Relaxed structures: R-3m Ti5Al2C3(0001) on Fm-3m Co2FeAl(111)

7 cells of Ti5Al2C3(0001) on 4 of Co2FeAl(111), with [1-540] along [10-1]; the film is strained by −1.5% and −1.5% in the plane and +0.9% along its normal. The learned potential PET-MAD placed the film on the substrate, for up to three pairs of terminations. DFT then relaxed up to 6 Å on each side of the interface, with the rest of the substrate held and the rest of the film rigid, and the same atoms of each slab alone.

The interface (30 Al, 21 C, 32 Co, 16 Fe and 35 Ti atoms), relaxed in r2SCAN+rVV10:
134
Lattice="7.9814 0 0 -3.9907 6.9121 0 0 0 43.2" pbc="T T F"
Al 1.995 1.152 7.592
Al 5.986 1.152 7.592
Al 0 4.608 7.592
Al 3.991 4.608 7.592
Co 0 2.304 8.406
Co 3.991 2.304 8.406
Co -1.995 5.76 8.406
Co 1.995 5.76 8.406
Fe 0 0 9.221
Fe 3.991 0 9.221
Fe -1.995 3.456 9.221
Fe 1.995 3.456 9.221
Co 1.995 1.152 10.035
Co 5.986 1.152 10.035
Co 0 4.608 10.035
Co 3.991 4.608 10.035
Al 0 2.304 10.85
Al 3.991 2.304 10.85
Al -1.995 5.76 10.85
Al 1.995 5.76 10.85
Co 0 0 11.665
Co 3.991 0 11.665
Co -1.995 3.456 11.665
Co 1.995 3.456 11.665
Fe 1.995 1.152 12.479
Fe 5.986 1.152 12.479
Fe 0 4.608 12.479
Fe 3.991 4.608 12.479
Co 0 2.304 13.294
Co 3.991 2.304 13.294
Co -1.995 5.76 13.294
Co 1.995 5.76 13.294
Al 0 0 14.108
Al 3.991 0 14.108
Al -1.995 3.456 14.108
Al 1.995 3.456 14.108
Co 1.994 1.151 14.932
Co 5.986 1.153 14.931
Co 0 4.607 14.931
Co 3.991 4.608 14.923
Fe -0.001 2.304 15.754
Fe 3.991 2.298 15.757
Fe -1.993 5.764 15.758
Fe 1.99 5.762 15.757
Co 1.997 3.457 16.565
Co 5.985 3.456 16.562
Co 0.001 6.911 16.588
Co 3.988 6.911 16.566
Al 5.991 1.14 17.314
Al 2 1.163 17.313
Al -0.014 4.607 17.313
Al 3.989 4.611 17.285
Co 4.026 2.293 18.337
Co 1.962 5.733 18.345
Co -2.005 5.798 18.335
Co -0.002 2.305 18.359
Fe 2.03 3.412 18.991
Fe -1.976 3.509 18.984
Fe 3.935 6.899 18.993
Fe 3.987 0.004 19.09
Co 1.938 1.111 19.643
Co 5.977 1.225 19.644
Co 0.06 4.584 19.645
Co 3.995 4.6 19.569
Ti 0.542 0.676 21.544
Ti 3.443 1.676 21.466
Ti 6.281 2.667 21.544
Ti 1.152 3.611 21.541
Ti -1.165 5.62 21.469
Ti 1.711 6.572 21.469
Ti 3.99 4.625 21.672
C 2.289 0.358 22.627
C 5.141 1.323 22.629
C 0.001 2.32 22.636
C 0.559 5.28 22.629
C 2.854 3.284 22.668
C -2.259 4.307 22.668
C 3.402 6.28 22.669
Ti 3.993 0.014 23.91
Ti 6.83 1 23.938
Ti 1.719 1.98 23.935
Ti 4.569 2.958 23.949
Ti -0.563 3.975 23.934
Ti 2.262 4.955 23.949
Ti -2.837 5.956 23.948
C 0.568 0.673 25.239
C 3.424 1.655 25.235
C 6.275 2.649 25.237
C 1.142 3.629 25.239
C 3.993 4.622 25.24
C -1.137 5.611 25.235
C 1.709 6.596 25.233
Ti 2.286 0.344 26.332
Ti 5.137 1.331 26.332
Ti 0.006 2.319 26.332
Ti 2.856 3.306 26.332
Ti -2.275 4.294 26.332
Ti 0.576 5.281 26.332
Ti 3.426 6.269 26.332
Al 3.998 0.016 28.626
Al 6.848 1.003 28.626
Al 1.717 1.991 28.626
Al 4.568 2.978 28.626
Al -0.563 3.966 28.626
Al 2.288 4.953 28.626
Al -2.843 5.941 28.626
Ti 2.288 0.341 30.885
Ti 5.138 1.328 30.885
Ti 0.007 2.316 30.885
Ti 2.858 3.303 30.885
Ti -2.273 4.291 30.885
Ti 0.578 5.278 30.885
Ti 3.428 6.265 30.885
C 0.578 0.669 32.039
C 3.428 1.656 32.039
C 6.278 2.644 32.039
C 1.148 3.631 32.039
C 3.998 4.619 32.039
C -1.133 5.606 32.039
C 1.718 6.594 32.039
Ti 3.998 0.011 33.211
Ti 6.849 0.998 33.211
Ti 1.718 1.986 33.211
Ti 4.568 2.973 33.211
Ti -0.563 3.961 33.211
Ti 2.288 4.948 33.211
Ti -2.843 5.936 33.211
Al 2.294 0.339 35.457
Al 5.144 1.327 35.457
Al 0.014 2.314 35.457
Al 2.864 3.301 35.457
Al -2.267 4.289 35.457
Al 0.584 5.276 35.457
Al 3.434 6.264 35.457

The strained slab of R-3m Ti5Al2C3(0001) alone (14 Al, 21 C and 35 Ti atoms), relaxed in r2SCAN+rVV10:
70
Lattice="7.9814 0 0 -3.9907 6.9121 0 0 0 28" pbc="T T F"
Ti 0.565 0.67 7.078
Ti 3.415 1.657 7.078
Ti 6.266 2.644 7.078
Ti 1.135 3.632 7.078
Ti 3.985 4.619 7.078
Ti -1.146 5.607 7.078
Ti 1.705 6.594 7.078
C 2.284 0.341 8.129
C 5.135 1.329 8.129
C 0.004 2.316 8.129
C 2.855 3.303 8.129
C -2.276 4.291 8.129
C 0.574 5.278 8.129
C 3.425 6.266 8.129
Ti 3.994 0.011 9.456
Ti 6.844 0.998 9.455
Ti 1.713 1.985 9.456
Ti 4.564 2.973 9.456
Ti -0.567 3.96 9.456
Ti 2.284 4.948 9.455
Ti -2.847 5.935 9.455
C 0.572 0.667 10.744
C 3.422 1.655 10.744
C 6.273 2.642 10.744
C 1.142 3.629 10.744
C 3.992 4.617 10.744
C -1.138 5.604 10.744
C 1.712 6.592 10.744
Ti 2.287 0.338 11.833
Ti 5.138 1.325 11.833
Ti 0.007 2.313 11.833
Ti 2.857 3.3 11.833
Ti -2.274 4.288 11.833
Ti 0.577 5.275 11.833
Ti 3.427 6.263 11.833
Al 3.999 0.01 14.127
Al 6.849 0.998 14.127
Al 1.718 1.985 14.127
Al 4.569 2.972 14.127
Al -0.562 3.96 14.127
Al 2.288 4.947 14.127
Al -2.842 5.935 14.127
Ti 2.289 0.335 16.386
Ti 5.139 1.323 16.386
Ti 0.008 2.31 16.386
Ti 2.859 3.297 16.386
Ti -2.272 4.285 16.386
Ti 0.578 5.272 16.386
Ti 3.429 6.26 16.386
C 0.578 0.663 17.541
C 3.429 1.651 17.541
C 6.279 2.638 17.541
C 1.148 3.626 17.541
C 3.999 4.613 17.541
C -1.132 5.601 17.541
C 1.719 6.588 17.541
Ti 3.999 0.005 18.712
Ti 6.849 0.992 18.712
Ti 1.719 1.98 18.712
Ti 4.569 2.967 18.712
Ti -0.562 3.955 18.712
Ti 2.289 4.942 18.712
Ti -2.842 5.93 18.712
Al 2.295 0.333 20.958
Al 5.145 1.321 20.958
Al 0.015 2.308 20.958
Al 2.865 3.296 20.958
Al -2.266 4.283 20.958
Al 0.585 5.27 20.958
Al 3.435 6.258 20.958

The interface (30 Al, 21 C, 32 Co, 16 Fe and 35 Ti atoms), relaxed in r2SCAN+rVV10:
134
Lattice="7.9814 0 0 -3.9907 6.9121 0 0 0 40.96" pbc="T T F"
Al 1.995 1.152 6.72
Al 5.986 1.152 6.72
Al 0 4.608 6.72
Al 3.991 4.608 6.72
Co 0 2.304 7.535
Co 3.991 2.304 7.535
Co -1.995 5.76 7.535
Co 1.995 5.76 7.535
Fe 0 0 8.349
Fe 3.991 0 8.349
Fe -1.995 3.456 8.349
Fe 1.995 3.456 8.349
Co 1.995 1.152 9.164
Co 5.986 1.152 9.164
Co 0 4.608 9.164
Co 3.991 4.608 9.164
Al 0 2.304 9.979
Al 3.991 2.304 9.979
Al -1.995 5.76 9.979
Al 1.995 5.76 9.979
Co 0 0 10.793
Co 3.991 0 10.793
Co -1.995 3.456 10.793
Co 1.995 3.456 10.793
Fe 1.995 1.152 11.608
Fe 5.986 1.152 11.608
Fe 0 4.608 11.608
Fe 3.991 4.608 11.608
Co 0 2.304 12.422
Co 3.991 2.304 12.422
Co -1.995 5.76 12.422
Co 1.995 5.76 12.422
Al 0 0 13.237
Al 3.991 0 13.237
Al -1.995 3.456 13.237
Al 1.995 3.456 13.237
Co 5.986 1.149 14.07
Co 1.997 1.152 14.056
Co 0.002 4.609 14.07
Co 3.99 4.609 14.069
Fe 0.001 2.303 14.868
Fe 3.992 2.303 14.867
Fe -1.994 5.761 14.867
Fe 1.997 5.759 14.893
Co -1.995 3.456 15.669
Co 1.999 3.459 15.685
Co 0.005 6.909 15.685
Co 3.989 6.909 15.686
Al 5.989 1.132 16.521
Al 1.994 1.152 16.481
Al 0.018 4.618 16.519
Al 3.973 4.617 16.519
Co 0.004 2.306 17.342
Co 3.99 2.297 17.339
Co -1.997 5.763 17.341
Co 1.996 5.761 17.538
Fe 5.983 3.458 18.001
Fe 0.038 0.024 18.063
Fe 3.951 0.02 18.059
Fe 1.995 3.413 18.062
Co 2 1.15 18.924
Co 5.977 1.237 18.974
Co -0.066 4.565 18.969
Co 4.057 4.577 18.966
Al 0.131 2.193 19.885
Al 3.832 2.26 19.883
Al -1.97 5.924 19.888
Al 2.03 4.236 20.321
Al 0.641 6.493 20.325
Al 3.297 6.565 20.323
Al -1.991 3.457 20.38
Ti 6.549 1.765 22.398
Ti 4.236 3.828 22.394
Ti -0.806 4.804 22.396
Ti 3.68 0.839 22.497
Ti 1.434 2.778 22.498
Ti -3.113 6.778 22.498
Ti 1.994 5.769 22.576
C 1.999 1.161 23.644
C 4.848 2.162 23.581
C -0.292 3.129 23.581
C -2.551 5.108 23.582
C 7.143 0.18 23.668
C 2.568 4.109 23.665
C 0.276 6.109 23.667
Ti -1.992 3.465 24.735
Ti 5.418 0.526 24.791
Ti 0.279 1.504 24.788
Ti 3.157 2.477 24.788
Ti 0.84 4.439 24.788
Ti 3.729 5.426 24.788
Ti -1.428 6.412 24.788
Al 3.703 0.824 27.071
Al 6.553 1.812 27.071
Al 1.423 2.799 27.071
Al 4.273 3.787 27.071
Al -0.858 4.774 27.071
Al 1.993 5.761 27.071
Al -3.138 6.749 27.071
Ti 5.411 0.494 29.364
Ti 0.28 1.482 29.364
Ti 3.131 2.469 29.364
Ti 5.981 3.457 29.364
Ti 0.85 4.444 29.364
Ti 3.701 5.432 29.364
Ti -1.43 6.419 29.364
C 7.122 0.166 30.458
C 1.991 1.153 30.458
C 4.842 2.14 30.458
C -0.289 3.128 30.458
C 2.562 4.115 30.458
C -2.569 5.103 30.458
C 0.281 6.09 30.458
Ti 3.7 0.824 31.749
Ti 6.55 1.812 31.749
Ti 1.42 2.799 31.749
Ti 4.27 3.787 31.749
Ti -0.861 4.774 31.749
Ti 1.99 5.762 31.749
Ti -3.141 6.749 31.749
C 5.411 0.494 33.073
C 0.28 1.482 33.073
C 3.13 2.469 33.073
C 5.981 3.457 33.073
C 0.85 4.444 33.073
C 3.7 5.431 33.073
C -1.431 6.419 33.073
Ti 7.119 0.165 34.154
Ti 1.988 1.153 34.154
Ti 4.839 2.14 34.154
Ti -0.292 3.128 34.154
Ti 2.558 4.115 34.154
Ti -2.572 5.103 34.154
Ti 0.278 6.09 34.154

The strained slab of R-3m Ti5Al2C3(0001) alone (14 Al, 21 C and 35 Ti atoms), relaxed in r2SCAN+rVV10:
70
Lattice="7.9814 0 0 -3.9907 6.9121 0 0 0 28" pbc="T T F"
Al 5.423 0.516 7.038
Al 0.292 1.504 7.038
Al 3.143 2.491 7.038
Al -1.988 3.478 7.038
Al 0.862 4.466 7.038
Al 3.713 5.454 7.038
Al -1.418 6.441 7.038
Ti 3.709 0.838 9.273
Ti 6.56 1.825 9.273
Ti 1.429 2.813 9.273
Ti 4.279 3.8 9.273
Ti -0.851 4.788 9.273
Ti 1.999 5.775 9.273
Ti -3.132 6.763 9.273
C 7.13 0.181 10.445
C 1.999 1.169 10.445
C 4.85 2.156 10.445
C -0.281 3.143 10.445
C 2.569 4.131 10.445
C -2.562 5.118 10.445
C 0.289 6.106 10.445
Ti 5.418 0.511 11.591
Ti 0.288 1.498 11.591
Ti 3.138 2.486 11.591
Ti -1.993 3.473 11.591
Ti 0.858 4.46 11.591
Ti 3.708 5.448 11.591
Ti -1.423 6.435 11.591
Al 3.705 0.836 13.875
Al 6.555 1.823 13.875
Al 1.425 2.81 13.875
Al 4.275 3.798 13.875
Al -0.856 4.785 13.875
Al 1.995 5.773 13.875
Al -3.136 6.76 13.875
Ti 5.413 0.506 16.168
Ti 0.282 1.493 16.168
Ti 3.133 2.481 16.168
Ti -1.998 3.468 16.168
Ti 0.852 4.455 16.168
Ti 3.703 5.443 16.168
Ti -1.428 6.43 16.168
C 7.124 0.177 17.262
C 1.993 1.164 17.262
C 4.844 2.152 17.262
C -0.287 3.139 17.262
C 2.563 4.127 17.262
C -2.567 5.114 17.262
C 0.283 6.101 17.262
Ti 3.702 0.836 18.553
Ti 6.552 1.823 18.553
Ti 1.421 2.811 18.553
Ti 4.272 3.798 18.553
Ti -0.859 4.785 18.553
Ti 1.992 5.773 18.553
Ti -3.139 6.76 18.553
C 5.412 0.505 19.877
C 0.282 1.493 19.877
C 3.132 2.48 19.877
C -1.999 3.468 19.877
C 0.852 4.455 19.877
C 3.702 5.443 19.877
C -1.429 6.43 19.877
Ti 7.121 0.177 20.959
Ti 1.99 1.164 20.959
Ti 4.841 2.152 20.959
Ti -0.29 3.139 20.959
Ti 2.56 4.126 20.959
Ti -2.571 5.114 20.959
Ti 0.28 6.101 20.959

The interface (30 Al, 21 C, 32 Co, 16 Fe and 35 Ti atoms), relaxed in r2SCAN+rVV10:
134
Lattice="7.9814 0 0 -3.9907 6.9121 0 0 0 40.96" pbc="T T F"
Al 1.995 1.152 6.706
Al 5.986 1.152 6.706
Al 0 4.608 6.706
Al 3.991 4.608 6.706
Co 0 2.304 7.521
Co 3.991 2.304 7.521
Co -1.995 5.76 7.521
Co 1.995 5.76 7.521
Fe 0 0 8.335
Fe 3.991 0 8.335
Fe -1.995 3.456 8.335
Fe 1.995 3.456 8.335
Co 1.995 1.152 9.15
Co 5.986 1.152 9.15
Co 0 4.608 9.15
Co 3.991 4.608 9.15
Al 0 2.304 9.964
Al 3.991 2.304 9.964
Al -1.995 5.76 9.964
Al 1.995 5.76 9.964
Co 0 0 10.779
Co 3.991 0 10.779
Co -1.995 3.456 10.779
Co 1.995 3.456 10.779
Fe 1.995 1.152 11.594
Fe 5.986 1.152 11.594
Fe 0 4.608 11.594
Fe 3.991 4.608 11.594
Co 0 2.304 12.408
Co 3.991 2.304 12.408
Co -1.995 5.76 12.408
Co 1.995 5.76 12.408
Al 0 0 13.223
Al 3.991 0 13.223
Al -1.995 3.456 13.223
Al 1.995 3.456 13.223
Co 5.988 1.152 14.041
Co 1.996 1.149 14.057
Co -0.001 4.609 14.056
Co 3.993 4.609 14.057
Fe 0.001 2.303 14.854
Fe 3.992 2.304 14.854
Fe -1.994 5.76 14.879
Fe 1.997 5.76 14.854
Co -1.991 3.46 15.671
Co 1.996 3.455 15.655
Co -3.984 6.909 15.672
Co -0.002 6.909 15.671
Al 1.999 1.132 16.509
Al 5.985 1.153 16.463
Al -0.017 4.618 16.506
Al 4.009 4.619 16.507
Co 0.001 2.298 17.327
Co 3.995 2.306 17.328
Co 1.994 5.763 17.328
Co -1.995 5.76 17.524
Fe 7.941 0.02 18.05
Fe 5.987 3.414 18.049
Fe 1.994 3.459 17.988
Fe 4.027 0.024 18.051
Co 5.988 1.151 18.895
Co 1.989 1.233 18.963
Co 0.069 4.575 18.954
Co 3.927 4.567 18.959
Al 4.127 2.191 19.871
Al -0.167 2.252 19.867
Al 2.027 5.931 19.874
Al -1.962 4.232 20.31
Al -3.338 6.499 20.315
Al -0.682 6.56 20.314
Al 1.999 3.456 20.373
Ti 2.572 1.769 22.417
Ti 0.252 3.809 22.412
Ti 3.176 4.794 22.414
Ti -0.297 0.827 22.507
Ti 5.426 2.778 22.504
Ti 0.873 6.761 22.508
Ti -1.992 5.761 22.579
C 0.857 2.154 23.528
C 3.695 3.123 23.529
C 1.436 5.096 23.531
C 3.149 0.173 23.602
C 5.988 1.154 23.577
C -1.426 4.101 23.599
C 4.264 6.1 23.599
Ti 1.996 3.459 24.834
Ti 1.426 0.507 24.874
Ti 4.267 1.49 24.869
Ti -0.845 2.476 24.867
Ti 4.837 4.439 24.874
Ti -0.274 5.428 24.873
Ti 2.565 6.41 24.869
C -0.284 0.827 26.157
C 2.566 1.814 26.157
C 5.416 2.802 26.157
C 0.286 3.789 26.157
C 3.136 4.777 26.157
C -1.995 5.764 26.157
C 0.856 6.751 26.157
Ti 3.135 0.168 27.255
Ti 5.986 1.156 27.255
Ti 0.855 2.143 27.255
Ti 3.705 3.131 27.255
Ti -1.426 4.118 27.255
Ti 1.425 5.106 27.255
Ti 4.275 6.093 27.255
Al 1.424 0.499 29.549
Al 4.275 1.487 29.549
Al -0.856 2.474 29.549
Al 1.995 3.462 29.549
Al 4.845 4.449 29.549
Al -0.286 5.436 29.549
Al 2.565 6.424 29.549
Ti 3.139 0.167 31.817
Ti 5.989 1.154 31.817
Ti 0.858 2.142 31.817
Ti 3.709 3.129 31.817
Ti -1.422 4.116 31.817
Ti 1.428 5.104 31.817
Ti 4.279 6.091 31.817
C -0.281 0.824 32.972
C 2.569 1.811 32.972
C 5.42 2.799 32.972
C 0.289 3.786 32.972
C 3.139 4.774 32.972
C -1.991 5.761 32.972
C 0.859 6.748 32.972
Ti 1.43 0.493 34.142
Ti 4.281 1.481 34.142
Ti -0.85 2.468 34.142
Ti 2.001 3.456 34.142
Ti 4.851 4.443 34.142
Ti -0.28 5.431 34.142
Ti 2.571 6.418 34.142

The strained slab of R-3m Ti5Al2C3(0001) alone (14 Al, 21 C and 35 Ti atoms), relaxed in r2SCAN+rVV10:
70
Lattice="7.9814 0 0 -3.9907 6.9121 0 0 0 28" pbc="T T F"
Al 1.439 0.505 7.045
Al 4.29 1.492 7.046
Al -0.841 2.479 7.045
Al 2.009 3.467 7.045
Al 4.859 4.454 7.045
Al -0.271 5.442 7.045
Al 2.579 6.429 7.046
Ti -0.268 0.823 9.295
Ti 2.582 1.81 9.295
Ti 5.433 2.798 9.295
Ti 0.302 3.785 9.295
Ti 3.152 4.773 9.295
Ti -1.978 5.76 9.295
Ti 0.872 6.748 9.295
C 3.144 0.167 10.4
C 5.994 1.155 10.4
C 0.863 2.142 10.4
C 3.713 3.13 10.4
C -1.417 4.117 10.4
C 1.433 5.104 10.4
C 4.284 6.092 10.4
Ti 1.434 0.498 11.687
Ti 4.285 1.486 11.687
Ti -0.846 2.473 11.687
Ti 2.004 3.461 11.687
Ti 4.855 4.448 11.687
Ti -0.276 5.435 11.687
Ti 2.574 6.423 11.687
C -0.275 0.829 12.984
C 2.576 1.816 12.984
C 5.426 2.803 12.984
C 0.295 3.791 12.984
C 3.146 4.778 12.984
C -1.985 5.766 12.984
C 0.865 6.753 12.984
Ti 3.145 0.17 14.082
Ti 5.995 1.157 14.082
Ti 0.864 2.145 14.082
Ti 3.715 3.132 14.082
Ti -1.416 4.12 14.082
Ti 1.435 5.107 14.082
Ti 4.285 6.095 14.082
Al 1.434 0.501 16.376
Al 4.285 1.488 16.376
Al -0.846 2.476 16.376
Al 2.004 3.463 16.376
Al 4.855 4.451 16.376
Al -0.276 5.438 16.376
Al 2.574 6.426 16.376
Ti 3.148 0.168 18.644
Ti 5.999 1.156 18.644
Ti 0.868 2.143 18.644
Ti 3.718 3.131 18.644
Ti -1.412 4.118 18.644
Ti 1.438 5.106 18.644
Ti 4.288 6.093 18.644
C -0.271 0.826 19.799
C 2.579 1.813 19.799
C 5.43 2.8 19.799
C 0.299 3.788 19.799
C 3.149 4.775 19.799
C -1.982 5.763 19.799
C 0.869 6.75 19.799
Ti 1.44 0.495 20.969
Ti 4.291 1.483 20.969
Ti -0.84 2.47 20.969
Ti 2.01 3.457 20.969
Ti 4.861 4.445 20.969
Ti -0.27 5.432 20.969
Ti 2.58 6.42 20.969
